Relaxed structures from a DFT study of the reaction Hf(NEtMe)4 → Hf(NEtMe)3* + NEtMe* (dissociative adsorption) on bare Ge(100), with buckled dimers (p(2×2))

They can include metastable forms and reference structures, such as a clean host or a free molecule. Learned potentials proposed many of the starting structures, and made any amorphous part.

A slab (Ge56H16), relaxed in r2SCAN+rVV10 with the first 32 atoms held:
72
Lattice="11.3135 0 0 0 11.3135 0 0 0 30" pbc="T T F"
H 3.683 0.842 6.007
H 9.322 0.855 6
H 4.815 1.974 6.007
H 10.459 1.992 6
H 0.855 3.665 6
H 6.498 3.683 6.007
H 1.992 4.802 6
H 7.63 4.815 6.007
H 3.665 6.511 6
H 9.34 6.498 6.007
H 4.802 7.649 6
H 10.472 7.63 6.007
H 0.842 9.34 6.007
H 6.511 9.322 6
H 1.974 10.472 6.007
H 7.649 10.459 6
Ge 2.828 0 6.938
Ge 8.485 0 6.938
Ge 0 2.828 6.938
Ge 5.657 2.828 6.938
Ge 2.828 5.657 6.938
Ge 8.485 5.657 6.938
Ge 0 8.485 6.938
Ge 5.657 8.485 6.938
Ge 1.414 1.414 8.352
Ge 7.071 1.414 8.352
Ge 4.243 4.243 8.352
Ge 9.899 4.243 8.352
Ge 1.414 7.071 8.352
Ge 7.071 7.071 8.352
Ge 4.243 9.899 8.352
Ge 9.899 9.899 8.352
Ge 11.306 0.007 9.76
Ge 8.532 2.781 9.759
Ge 2.781 2.876 9.758
Ge 0.007 5.65 9.761
Ge 5.649 5.664 9.761
Ge 2.875 8.438 9.759
Ge 8.438 8.532 9.759
Ge 5.664 11.306 9.761
Ge 4.215 1.438 11.078
Ge 7.094 4.215 11.079
Ge 9.873 7.096 11.078
Ge 1.438 9.873 11.078
Ge 9.923 1.392 11.263
Ge 1.392 4.266 11.263
Ge 4.266 7.049 11.263
Ge 7.048 9.923 11.263
Ge 2.826 -0.001 12.465
Ge 5.655 2.825 12.466
Ge 8.483 5.656 12.464
Ge 11.312 8.485 12.466
Ge 8.486 0 12.721
Ge 0.001 2.829 12.72
Ge 2.829 5.658 12.72
Ge 5.657 8.487 12.721
Ge 1.567 1.446 14.058
Ge 7.105 1.567 14.059
Ge 4.212 4.091 14.057
Ge 9.75 4.215 14.055
Ge 7.224 7.104 14.057
Ge 1.449 7.226 14.058
Ge 9.87 9.749 14.058
Ge 4.092 9.872 14.056
Ge 4.965 0.698 14.841
Ge 6.353 4.963 14.837
Ge 10.622 6.354 14.839
Ge 0.697 10.62 14.841
Ge 3.271 2.388 15.669
Ge 8.046 3.274 15.667
Ge 8.928 8.044 15.67
Ge 2.389 8.931 15.669

A slab (C12Ge56H48HfN4), relaxed in r2SCAN+rVV10 with the first 32 atoms held:
121
Lattice="11.3135 0 0 0 11.3135 0 0 0 30" pbc="T T F"
H 3.683 0.842 6.007
H 9.322 0.855 6
H 4.815 1.974 6.007
H 10.459 1.992 6
H 0.855 3.665 6
H 6.498 3.683 6.007
H 1.992 4.802 6
H 7.63 4.815 6.007
H 3.665 6.511 6
H 9.34 6.498 6.007
H 4.802 7.649 6
H 10.472 7.63 6.007
H 0.842 9.34 6.007
H 6.511 9.322 6
H 1.974 10.472 6.007
H 7.649 10.459 6
Ge 2.828 0 6.938
Ge 8.485 0 6.938
Ge 0 2.828 6.938
Ge 5.657 2.828 6.938
Ge 2.828 5.657 6.938
Ge 8.485 5.657 6.938
Ge 0 8.485 6.938
Ge 5.657 8.485 6.938
Ge 1.414 1.414 8.352
Ge 7.071 1.414 8.352
Ge 4.243 4.243 8.352
Ge 9.899 4.243 8.352
Ge 1.414 7.071 8.352
Ge 7.071 7.071 8.352
Ge 4.243 9.899 8.352
Ge 9.899 9.899 8.352
Ge 11.309 0.006 9.76
Ge 8.528 2.782 9.759
Ge 2.78 2.88 9.76
Ge 0.011 5.649 9.761
Ge 5.643 5.664 9.757
Ge 2.871 8.443 9.761
Ge 8.45 8.522 9.759
Ge 5.664 11.308 9.759
Ge 4.216 1.444 11.077
Ge 7.089 4.223 11.071
Ge 9.886 7.091 11.089
Ge 1.43 9.872 11.088
Ge 7.054 9.917 11.248
Ge 9.928 1.392 11.259
Ge 1.395 4.271 11.273
Ge 4.255 7.044 11.262
Ge 8.501 5.626 12.443
Ge 2.828 0.006 12.462
Ge 5.654 2.834 12.462
Ge 0.033 8.456 12.479
Ge 11.308 2.834 12.723
Ge 2.82 5.671 12.746
Ge 5.664 8.479 12.699
Ge 8.492 11.301 12.705
Ge 7.101 1.549 14.034
Ge 9.74 4.234 14.026
Ge 7.228 7.073 14.001
Ge 9.909 9.758 14.035
Ge 4.109 9.873 14.037
Ge 1.571 1.459 14.061
Ge 4.216 4.097 14.064
Ge 1.408 7.214 14.091
Ge 4.972 0.688 14.84
Ge 6.359 4.962 14.846
Ge 0.721 10.63 14.842
Ge 10.717 6.194 15.151
Ge 8.965 7.999 15.499
Ge 8.04 3.254 15.604
Ge 2.411 8.954 15.635
Ge 3.287 2.385 15.665
H 2.307 5.797 16.472
H 0.671 3.922 16.742
H 5.563 7.474 16.813
H 10.253 3.723 17.04
N 10.906 5.736 17.098
C 11.136 4.295 17.325
H 0.64 7.545 17.37
H 5.439 5.18 17.464
C 2.099 5.976 17.53
H 6.853 8.494 17.453
H 10.732 9.325 17.572
C 0.69 6.516 17.743
C 6.233 7.623 17.675
N 7.058 6.443 17.906
H 2.819 6.717 17.884
H 6.839 4.378 18.141
H 2.268 5.044 18.071
C 6.236 5.284 18.226
Hf 9.079 6.716 18.184
H 9.667 10.509 18.298
H 0.024 4.119 18.385
H 5.605 7.872 18.541
C 10.272 9.616 18.524
H 8.774 3.795 18.831
H 0.493 6.549 18.827
N 9.399 8.543 18.966
H 0.678 10.782 19.126
C 0.058 9.973 19.518
C 5.587 5.33 19.607
H 4.87 6.148 19.697
H 0.703 9.111 19.702
H 7.904 9.834 19.724
C 9.048 4.137 19.834
H 5.05 4.399 19.802
N 9.413 5.543 19.824
C 8.471 8.938 20.013
H 9.889 3.51 20.167
H 7.749 8.137 20.204
H 6.352 5.458 20.376
H 8.195 3.92 20.489
H 10.959 10.3 20.475
H 10.375 6.993 20.956
H 8.974 9.146 20.967
C 10.012 5.969 21.081
H 10.896 5.343 21.294
H 8.187 6.53 22.107
C 9.072 5.914 22.282
H 8.742 4.896 22.494
H 9.577 6.29 23.175

A slab (C12Ge56H48HfN4), relaxed in r2SCAN+rVV10 with the first 32 atoms held:
121
Lattice="11.3135 0 0 0 11.3135 0 0 0 30" pbc="T T F"
H 3.683 0.842 6.007
H 9.322 0.855 6
H 4.815 1.974 6.007
H 10.459 1.992 6
H 0.855 3.665 6
H 6.498 3.683 6.007
H 1.992 4.802 6
H 7.63 4.815 6.007
H 3.665 6.511 6
H 9.34 6.498 6.007
H 4.802 7.649 6
H 10.472 7.63 6.007
H 0.842 9.34 6.007
H 6.511 9.322 6
H 1.974 10.472 6.007
H 7.649 10.459 6
Ge 2.828 0 6.938
Ge 8.485 0 6.938
Ge 0 2.828 6.938
Ge 5.657 2.828 6.938
Ge 2.828 5.657 6.938
Ge 8.485 5.657 6.938
Ge 0 8.485 6.938
Ge 5.657 8.485 6.938
Ge 1.414 1.414 8.352
Ge 7.071 1.414 8.352
Ge 4.243 4.243 8.352
Ge 9.899 4.243 8.352
Ge 1.414 7.071 8.352
Ge 7.071 7.071 8.352
Ge 4.243 9.899 8.352
Ge 9.899 9.899 8.352
Ge 11.308 0.01 9.76
Ge 8.526 2.789 9.76
Ge 2.776 2.882 9.758
Ge 0.009 5.647 9.761
Ge 5.644 5.664 9.762
Ge 2.873 8.443 9.76
Ge 8.451 8.518 9.757
Ge 5.664 11.305 9.757
Ge 4.212 1.44 11.067
Ge 7.094 4.228 11.085
Ge 9.879 7.082 11.09
Ge 1.429 9.87 11.082
Ge 7.055 9.912 11.243
Ge 9.93 1.406 11.257
Ge 1.393 4.273 11.274
Ge 4.252 7.042 11.266
Ge 2.825 0.007 12.454
Ge 5.644 2.828 12.453
Ge 8.506 5.628 12.475
Ge 0.03 8.451 12.462
Ge 11.307 2.846 12.735
Ge 5.668 8.474 12.699
Ge 8.494 11.307 12.685
Ge 2.811 5.674 12.752
Ge 7.095 1.539 14.014
Ge 7.222 7.08 14.031
Ge 9.918 9.769 13.996
Ge 4.109 9.871 14.023
Ge 1.579 1.466 14.058
Ge 4.211 4.086 14.055
Ge 9.75 4.242 14.072
Ge 1.389 7.22 14.091
Ge 4.973 0.68 14.833
Ge 6.353 4.947 14.845
Ge 0.728 10.635 14.822
Ge 10.687 6.241 15.197
Ge 8.964 8.056 15.5
Ge 8.031 3.221 15.599
Ge 2.418 8.955 15.617
Ge 3.293 2.377 15.67
H 2.167 5.607 16.28
H 0.242 3.905 16.917
H 9.037 10.982 16.886
H 5.722 7.799 17.009
H 10.509 0.598 17.217
H 5.804 5.507 17.181
N 10.876 5.919 17.188
H 9.861 4.067 17.38
C 2.105 5.814 17.352
H 0.859 7.567 17.36
C 10.859 4.483 17.535
H 11.015 9.54 17.528
H 2.952 6.452 17.611
C 0.813 6.531 17.716
C 9.746 11.267 17.668
H 6.933 8.828 17.77
H 2.212 4.868 17.883
C 6.34 7.923 17.912
H 7.105 4.674 18.005
C 6.437 5.535 18.101
N 7.203 6.76 18.099
Hf 9.208 7.129 18.292
C 10.396 10.033 18.289
H 9.215 0.552 18.41
H 11.136 4.358 18.584
H 0.729 6.56 18.81
H 5.665 8.09 18.76
N 9.458 9.059 18.816
H 11.089 10.354 19.086
H 4.988 4.387 19.215
C 5.516 5.339 19.302
H 8.478 4.595 19.446
H 4.769 6.129 19.374
H 7.849 10.299 19.458
C 8.585 9.584 19.849
N 9.727 6.198 20.058
H 6.098 5.334 20.226
C 9.105 4.903 20.286
H 0.458 8.115 20.259
H 8.03 8.771 20.329
H 9.854 4.109 20.429
H 9.158 10.097 20.635
H 0.177 5.707 21.075
C 10.671 6.448 21.136
H 8.469 4.913 21.184
C 11.265 7.843 21.186
H 10.497 8.591 21.376
H 0.682 7.893 21.996
H 10.176 6.247 22.1

A slab (C12Ge56H48HfN4), relaxed in r2SCAN+rVV10 with the first 32 atoms held:
121
Lattice="11.3135 0 0 0 11.3135 0 0 0 30" pbc="T T F"
H 3.683 0.842 6.007
H 9.322 0.855 6
H 4.815 1.974 6.007
H 10.459 1.992 6
H 0.855 3.665 6
H 6.498 3.683 6.007
H 1.992 4.802 6
H 7.63 4.815 6.007
H 3.665 6.511 6
H 9.34 6.498 6.007
H 4.802 7.649 6
H 10.472 7.63 6.007
H 0.842 9.34 6.007
H 6.511 9.322 6
H 1.974 10.472 6.007
H 7.649 10.459 6
Ge 2.828 0 6.938
Ge 8.485 0 6.938
Ge 0 2.828 6.938
Ge 5.657 2.828 6.938
Ge 2.828 5.657 6.938
Ge 8.485 5.657 6.938
Ge 0 8.485 6.938
Ge 5.657 8.485 6.938
Ge 1.414 1.414 8.352
Ge 7.071 1.414 8.352
Ge 4.243 4.243 8.352
Ge 9.899 4.243 8.352
Ge 1.414 7.071 8.352
Ge 7.071 7.071 8.352
Ge 4.243 9.899 8.352
Ge 9.899 9.899 8.352
Ge 11.309 0.006 9.759
Ge 8.529 2.781 9.759
Ge 2.778 2.881 9.759
Ge 0.009 5.65 9.762
Ge 5.644 5.663 9.757
Ge 2.871 8.443 9.761
Ge 8.45 8.522 9.759
Ge 5.664 11.308 9.759
Ge 4.213 1.442 11.073
Ge 7.089 4.221 11.072
Ge 9.882 7.091 11.09
Ge 1.428 9.871 11.087
Ge 7.055 9.918 11.248
Ge 9.929 1.392 11.26
Ge 1.393 4.27 11.272
Ge 4.258 7.044 11.261
Ge 8.498 5.625 12.447
Ge 2.825 0.007 12.46
Ge 5.65 2.831 12.46
Ge 0.031 8.456 12.478
Ge 11.307 2.834 12.726
Ge 2.82 5.671 12.741
Ge 5.668 8.479 12.698
Ge 8.496 11.299 12.708
Ge 7.104 1.552 14.033
Ge 9.745 4.24 14.029
Ge 7.228 7.076 14.008
Ge 9.907 9.752 14.04
Ge 4.112 9.876 14.029
Ge 1.573 1.462 14.065
Ge 4.21 4.092 14.059
Ge 1.411 7.214 14.084
Ge 4.976 0.69 14.837
Ge 6.347 4.965 14.838
Ge 0.721 10.629 14.836
Ge 10.723 6.202 15.152
Ge 8.969 7.99 15.515
Ge 8.034 3.267 15.598
Ge 2.417 8.955 15.624
Ge 3.291 2.383 15.674
H 2.322 5.801 16.442
H 0.709 3.947 16.714
H 5.696 7.645 16.834
H 10.293 3.724 17.005
N 10.924 5.741 17.098
C 11.168 4.299 17.301
H 5.396 5.412 17.397
H 0.669 7.545 17.369
C 2.126 5.976 17.503
H 10.778 9.239 17.456
H 7.006 8.586 17.55
C 0.72 6.514 17.734
C 6.337 7.742 17.726
H 2.846 6.718 17.85
H 2.304 5.044 18.039
N 7.091 6.513 17.959
H 6.703 4.455 18.059
H 9.765 10.489 18.132
C 6.177 5.402 18.184
Hf 9.122 6.725 18.242
H 0.06 4.109 18.358
C 10.358 9.599 18.402
H 8.627 4.051 18.505
H 5.688 8.001 18.572
H 0.535 6.539 18.82
N 9.466 8.584 18.941
H 0.797 10.776 18.864
C 0.187 9.997 19.328
C 5.488 5.418 19.547
H 0.836 9.141 19.529
H 7.933 9.937 19.478
C 8.945 4.156 19.551
H 9.713 3.385 19.713
H 4.873 4.523 19.668
H 4.839 6.286 19.67
N 9.457 5.489 19.833
C 8.525 9.117 19.91
H 8.081 3.902 20.181
H 7.827 8.34 20.239
H 6.236 5.438 20.343
H 11.135 10.377 20.284
H 9.024 9.502 20.808
H 11.219 7.317 20.938
H 10.898 4.799 21.179
C 10.048 5.504 21.159
C 10.512 6.865 21.635
H 9.672 7.549 21.746
H 9.32 5.102 21.882
H 11.002 6.768 22.605

A slab (C12Ge56H48HfN4), relaxed in r2SCAN+rVV10 with the first 32 atoms held:
121
Lattice="11.3135 0 0 0 11.3135 0 0 0 30" pbc="T T F"
H 3.683 0.842 6.007
H 9.322 0.855 6
H 4.815 1.974 6.007
H 10.459 1.992 6
H 0.855 3.665 6
H 6.498 3.683 6.007
H 1.992 4.802 6
H 7.63 4.815 6.007
H 3.665 6.511 6
H 9.34 6.498 6.007
H 4.802 7.648 6
H 10.472 7.63 6.007
H 0.842 9.34 6.007
H 6.511 9.322 6
H 1.974 10.472 6.007
H 7.648 10.459 6
Ge 2.828 0 6.938
Ge 8.485 0 6.938
Ge 0 2.828 6.938
Ge 5.657 2.828 6.938
Ge 2.828 5.657 6.938
Ge 8.485 5.657 6.938
Ge 0 8.485 6.938
Ge 5.657 8.485 6.938
Ge 1.414 1.414 8.352
Ge 7.071 1.414 8.352
Ge 4.243 4.243 8.352
Ge 9.899 4.243 8.352
Ge 1.414 7.071 8.352
Ge 7.071 7.071 8.352
Ge 4.243 9.899 8.352
Ge 9.899 9.899 8.352
Ge 2.875 8.447 9.748
Ge 11.301 0.025 9.756
Ge 8.525 2.801 9.757
Ge 2.782 2.868 9.766
Ge 0.013 5.625 9.76
Ge 5.65 5.664 9.763
Ge 8.45 8.514 9.759
Ge 5.656 11.309 9.761
Ge 4.206 1.427 11.099
Ge 7.098 4.232 11.098
Ge 9.879 7.059 11.075
Ge 1.447 9.896 11.051
Ge 7.055 9.922 11.241
Ge 9.931 1.437 11.259
Ge 1.386 4.239 11.287
Ge 4.249 7.042 11.252
Ge 0.043 8.455 12.367
Ge 2.785 0.024 12.489
Ge 5.655 2.828 12.463
Ge 8.514 5.624 12.504
Ge 8.488 0.032 12.665
Ge 2.811 5.657 12.722
Ge 5.638 8.499 12.688
Ge 11.309 2.827 12.804
Ge 9.973 9.788 13.836
Ge 7.1 1.557 14.048
Ge 7.17 7.085 14.021
Ge 1.409 7.246 13.995
Ge 4.081 9.877 14.028
Ge 1.535 1.371 14.136
Ge 4.21 4.091 14.052
Ge 9.76 4.266 14.15
Ge 4.963 0.683 14.832
Ge 6.337 4.955 14.885
Ge 10.728 6.351 15.14
Ge 0.6 10.571 15.127
Ge 8.961 8.141 15.313
Ge 2.417 8.87 15.584
Ge 3.296 2.372 15.652
Ge 8.013 3.249 15.666
H 2.09 5.385 16.179
H 9.232 11.284 16.331
H 10.375 1.326 16.401
C 10.04 0.415 16.915
N 11.166 10.773 17.044
H 1.249 1.024 17.249
C 2.05 5.719 17.218
H 8.765 6.249 17.184
N 10.89 6.41 17.163
H 2.438 6.735 17.259
H 9.606 4.757 17.58
H 0.352 4.533 17.682
C 9.631 5.845 17.708
Hf 10.437 8.691 17.7
C 0.962 0.118 17.799
H 2.718 5.067 17.786
C 0.655 5.585 17.783
H 7.444 7.577 17.8
H 1.827 10.764 17.76
H 9.643 0.703 17.887
H 6.656 9.139 17.877
H 7.546 0.286 18.274
H 1.805 8.529 18.267
C 7.367 8.483 18.393
N 8.663 9.123 18.562
H 9.542 6.063 18.778
H 0.651 5.808 18.857
C 0.662 0.5 19.238
H 11.18 1.244 19.311
C 1.518 8.442 19.325
C 7.506 11.231 19.3
H 6.936 8.22 19.371
N 0.071 8.462 19.489
H 6.508 10.83 19.473
C 8.587 10.182 19.568
H 9.562 10.672 19.634
H 1.561 0.946 19.67
H 1.964 7.512 19.701
H 1.998 9.283 19.847
H 0.39 10.946 19.84
H 7.642 0.767 19.973
H 9.021 7.552 20.584
H 8.397 9.739 20.559
H 10.262 6.346 20.949
C 11 8.377 20.896
C 9.912 7.354 21.181
H 10.678 9.363 21.263
H 0.572 8.116 21.486
H 9.633 7.381 22.236

A slab (C12Ge56H48HfN4), relaxed in r2SCAN+rVV10 with the first 32 atoms held:
121
Lattice="11.3135 0 0 0 11.3135 0 0 0 30" pbc="T T F"
H 3.683 0.842 6.007
H 9.322 0.855 6
H 4.815 1.974 6.007
H 10.459 1.992 6
H 0.855 3.665 6
H 6.498 3.683 6.007
H 1.992 4.802 6
H 7.63 4.815 6.007
H 3.665 6.511 6
H 9.34 6.498 6.007
H 4.802 7.649 6
H 10.472 7.63 6.007
H 0.842 9.34 6.007
H 6.511 9.322 6
H 1.974 10.472 6.007
H 7.649 10.459 6
Ge 2.828 0 6.938
Ge 8.485 0 6.938
Ge 0 2.828 6.938
Ge 5.657 2.828 6.938
Ge 2.828 5.657 6.938
Ge 8.485 5.657 6.938
Ge 0 8.485 6.938
Ge 5.657 8.485 6.938
Ge 1.414 1.414 8.352
Ge 7.071 1.414 8.352
Ge 4.243 4.243 8.352
Ge 9.899 4.243 8.352
Ge 1.414 7.071 8.352
Ge 7.071 7.071 8.352
Ge 4.243 9.899 8.352
Ge 9.899 9.899 8.352
Ge 5.639 5.671 9.749
Ge 11.31 0.008 9.76
Ge 8.52 2.795 9.759
Ge 2.783 2.873 9.765
Ge 0.005 5.652 9.761
Ge 2.874 8.437 9.76
Ge 8.453 8.52 9.767
Ge 5.671 11.298 9.755
Ge 4.238 1.436 11.071
Ge 7.093 4.254 11.069
Ge 9.89 7.091 11.104
Ge 1.429 9.865 11.079
Ge 9.916 1.399 11.249
Ge 1.383 4.268 11.268
Ge 4.259 7.036 11.264
Ge 7.054 9.916 11.261
Ge 5.659 2.858 12.431
Ge 2.838 11.307 12.439
Ge 8.465 5.671 12.466
Ge 0.042 8.462 12.488
Ge 11.278 2.838 12.722
Ge 2.799 5.67 12.734
Ge 5.679 8.456 12.712
Ge 8.513 11.303 12.712
Ge 1.524 1.397 14.008
Ge 7.062 1.545 14
Ge 4.198 4.048 13.99
Ge 9.78 4.344 14.029
Ge 4.087 9.819 14.023
Ge 7.277 7.106 14.056
Ge 1.375 7.181 14.092
Ge 9.864 9.712 14.061
Ge 4.933 0.642 14.767
Ge 0.685 10.577 14.835
Ge 6.119 5.166 15.071
Ge 10.706 6.251 15.273
Ge 8.008 3.331 15.459
Ge 3.258 2.3 15.55
Ge 2.395 8.908 15.631
Ge 8.935 8.069 15.704
H 0.194 3.681 16.101
H 3.497 5.958 16.56
H 5.393 7.673 16.554
H 1.662 4.449 16.669
H 6.674 0.255 16.868
C 0.597 4.29 16.917
H 3.893 4.289 16.979
N 11.182 5.547 16.954
N 5.54 5.625 17.049
C 4.106 5.333 17.225
H 6.894 7.207 17.332
C 5.813 7.053 17.358
H 1.517 6.74 17.616
Hf 6.717 3.94 17.751
H 11.228 7.466 17.789
C 6.531 0.053 17.932
H 8.588 5.891 17.88
C 0.462 6.521 17.851
H 1.058 2.546 18.089
H 5.534 10.945 18.075
C 0.498 3.478 18.203
H 7.266 10.611 18.221
H 3.794 5.517 18.256
H 10.769 3.23 18.418
H 3.951 1.22 18.489
H 7.725 1.732 18.515
N 5.727 2.376 18.488
H 4.16 7.663 18.637
C 6.72 1.328 18.743
C 5.239 7.517 18.688
H 3.74 2.921 18.861
C 8.736 5.631 18.943
H 0.418 6.186 18.895
H 5.687 8.478 18.945
C 4.41 2.072 19.002
H 9.762 5.252 18.974
H 0.912 4.011 19.063
N 7.815 4.555 19.296
H 9.242 7.677 19.353
H 5.466 6.811 19.492
H 6.729 1.095 19.819
C 8.624 6.891 19.79
H 7.598 7.253 19.838
H 4.46 1.843 20.076
C 7.985 4.053 20.642
H 7.349 3.182 20.803
H 9.029 3.759 20.822
H 8.974 6.716 20.809
H 7.719 4.804 21.394

A slab (C12Ge56H48HfN4), relaxed in r2SCAN+rVV10 with the first 32 atoms held:
121
Lattice="11.3135 0 0 0 11.3135 0 0 0 30" pbc="T T F"
H 3.683 0.842 6.007
H 9.322 0.855 6
H 4.815 1.974 6.007
H 10.459 1.992 6
H 0.855 3.665 6
H 6.498 3.683 6.007
H 1.992 4.802 6
H 7.63 4.815 6.007
H 3.665 6.511 6
H 9.34 6.498 6.007
H 4.802 7.649 6
H 10.472 7.63 6.007
H 0.842 9.34 6.007
H 6.511 9.322 6
H 1.974 10.472 6.007
H 7.649 10.459 6
Ge 2.828 0 6.938
Ge 8.485 0 6.938
Ge 0 2.828 6.938
Ge 5.657 2.828 6.938
Ge 2.828 5.657 6.938
Ge 8.485 5.657 6.938
Ge 0 8.485 6.938
Ge 5.657 8.485 6.938
Ge 1.414 1.414 8.352
Ge 7.071 1.414 8.352
Ge 4.243 4.243 8.352
Ge 9.899 4.243 8.352
Ge 1.414 7.071 8.352
Ge 7.071 7.071 8.352
Ge 4.243 9.899 8.352
Ge 9.899 9.899 8.352
Ge 0.003 0.005 9.765
Ge 8.534 2.784 9.758
Ge 2.776 2.878 9.758
Ge -0.001 5.65 9.764
Ge 5.639 5.672 9.755
Ge 2.868 8.449 9.765
Ge 8.448 8.522 9.76
Ge 5.669 11.299 9.751
Ge 4.206 1.417 11.055
Ge 7.093 4.233 11.059
Ge 9.879 7.098 11.101
Ge 1.424 9.865 11.106
Ge 9.935 1.397 11.261
Ge 1.386 4.27 11.267
Ge 4.253 7.049 11.263
Ge 7.059 9.922 11.251
Ge 5.652 2.817 12.398
Ge 2.835 0 12.479
Ge 8.481 5.633 12.465
Ge 0.032 8.448 12.501
Ge 0.003 2.828 12.739
Ge 2.792 5.685 12.728
Ge 5.667 8.486 12.701
Ge 8.534 11.282 12.706
Ge 7.082 1.523 13.965
Ge 4.201 4.069 13.963
Ge 9.829 4.339 14.036
Ge 7.269 7.161 14.044
Ge 1.584 1.447 14.081
Ge 1.366 7.175 14.113
Ge 9.896 9.718 14.079
Ge 4.108 9.849 14.06
Ge 6.28 5.067 14.736
Ge 4.988 0.664 14.84
Ge 0.724 10.606 14.85
Ge 10.692 6.255 15.316
Ge 7.998 3.351 15.378
Ge 3.338 2.393 15.64
Ge 2.401 8.903 15.641
Ge 8.913 8.066 15.719
H 0.518 3.837 16.021
H 8.884 0.709 16.482
H 1.793 4.768 16.794
H 4.879 4.902 16.763
C 0.752 4.416 16.922
N 11.143 5.542 16.994
H 7.072 10.414 17.034
H 9.52 10.646 17.372
C 8.868 0.204 17.453
H 4.716 7.173 17.746
H 4.829 10.981 17.677
H 1.258 6.915 17.804
C 7.464 11.072 17.828
Hf 7.09 2.805 17.93
C 4.8 5.015 17.855
H 6.354 6.529 17.934
N 6.537 0.863 18.043
H 1.386 2.658 17.988
C 0.238 6.531 17.979
H 10.864 7.381 17.962
C 0.672 3.476 18.118
H 3.723 4.937 18.067
H 9.3 0.878 18.199
H 10.982 3.053 18.199
C 5.311 6.4 18.24
C 5.227 0.366 18.43
H 8.34 4.981 18.384
H 4.512 1.184 18.527
N 5.494 3.912 18.495
H 7.508 10.449 18.735
H 0.213 6.111 18.991
H 0.915 3.982 19.056
H 9.834 4.7 19.204
C 8.753 4.565 19.324
H 5.251 6.567 19.318
N 8.436 3.14 19.379
H 5.273 11.131 19.382
H 3.948 3.305 19.8
C 4.995 3.643 19.834
H 5.58 2.852 20.316
H 8.466 6.451 20.327
H 8.792 1.366 20.412
C 9.008 2.432 20.498
H 10.1 2.556 20.533
H 5.042 4.523 20.49
C 8.246 5.395 20.496
H 7.168 5.284 20.616
H 8.73 5.101 21.429
H 8.607 2.771 21.462

A slab (C12Ge56H48HfN4), relaxed in r2SCAN+rVV10 with the first 32 atoms held:
121
Lattice="11.3135 0 0 0 11.3135 0 0 0 30" pbc="T T F"
H 3.683 0.842 6.007
H 9.322 0.855 6
H 4.815 1.974 6.007
H 10.459 1.992 6
H 0.855 3.665 6
H 6.498 3.683 6.007
H 1.992 4.802 6
H 7.63 4.815 6.007
H 3.665 6.511 6
H 9.34 6.498 6.007
H 4.802 7.649 6
H 10.472 7.63 6.007
H 0.842 9.34 6.007
H 6.511 9.322 6
H 1.974 10.472 6.007
H 7.649 10.459 6
Ge 2.828 0 6.938
Ge 8.485 0 6.938
Ge 0 2.828 6.938
Ge 5.657 2.828 6.938
Ge 2.828 5.657 6.938
Ge 8.485 5.657 6.938
Ge 0 8.485 6.938
Ge 5.657 8.485 6.938
Ge 1.414 1.414 8.352
Ge 7.071 1.414 8.352
Ge 4.243 4.243 8.352
Ge 9.899 4.243 8.352
Ge 1.414 7.071 8.352
Ge 7.071 7.071 8.352
Ge 4.243 9.899 8.352
Ge 9.899 9.899 8.352
Ge 0.001 0.007 9.764
Ge 8.531 2.783 9.758
Ge 2.775 2.879 9.757
Ge 0.004 5.65 9.764
Ge 5.639 5.673 9.754
Ge 2.865 8.448 9.765
Ge 8.45 8.518 9.76
Ge 5.669 11.301 9.753
Ge 4.209 1.426 11.057
Ge 7.097 4.238 11.059
Ge 9.891 7.102 11.101
Ge 1.425 9.871 11.106
Ge 7.058 9.914 11.247
Ge 9.932 1.397 11.26
Ge 1.387 4.268 11.269
Ge 4.249 7.046 11.262
Ge 5.649 2.831 12.405
Ge 2.836 0.005 12.475
Ge 8.497 5.633 12.458
Ge 0.034 8.459 12.509
Ge 0.004 2.825 12.74
Ge 2.791 5.684 12.733
Ge 5.666 8.477 12.697
Ge 8.53 11.274 12.698
Ge 7.078 1.516 13.946
Ge 4.187 4.071 13.992
Ge 9.836 4.337 14.041
Ge 7.263 7.128 14.023
Ge 1.572 1.431 14.08
Ge 1.363 7.178 14.116
Ge 9.874 9.715 14.093
Ge 4.104 9.844 14.051
Ge 6.29 5.024 14.729
Ge 4.979 0.666 14.825
Ge 0.71 10.591 14.856
Ge 10.684 6.267 15.32
Ge 8.018 3.313 15.374
Ge 3.322 2.381 15.645
Ge 2.405 8.9 15.64
Ge 8.88 8.053 15.716
H 0.58 3.904 16.018
H 7.475 10.898 16.693
C 0.723 4.436 16.966
H 1.776 4.774 16.966
N 11.126 5.571 17.003
H 5.867 5.887 16.993
H 4.141 5.532 17.076
H 5.071 10.637 17.418
H 8.425 0.809 17.509
C 7.573 0.117 17.653
C 5.067 5.55 17.674
Hf 6.879 2.868 17.837
N 6.373 0.914 17.916
H 1.207 6.952 17.854
H 1.161 2.593 18.001
C 0.19 6.553 18.006
H 10.804 7.392 17.99
H 4.297 0.73 18.149
H 10.77 3.093 18.066
C 0.488 3.449 18.101
N 5.395 4.21 18.117
C 5.194 0.111 18.179
H 4.73 7.573 18.319
H 3.43 3.543 18.587
H 7.997 5.247 18.599
H 8.906 9.996 18.56
C 7.92 10.424 18.744
C 4.929 6.6 18.772
H 7.207 9.599 18.751
C 4.428 3.632 19.038
H 0.154 6.116 19.011
H 0.667 3.902 19.079
N 8.272 3.271 19.232
H 5.238 10.924 19.154
H 4.735 2.612 19.322
H 9.549 4.926 19.32
C 8.479 4.705 19.427
H 4.095 6.376 19.44
H 5.842 6.67 19.366
H 7.913 10.892 19.731
H 9.039 1.417 19.834
H 4.351 4.196 19.975
C 9.008 2.452 20.174
H 10.043 2.802 20.269
C 7.955 5.239 20.753
H 8.084 6.322 20.806
H 6.893 5.011 20.865
H 8.562 2.461 21.176
H 8.49 4.801 21.597
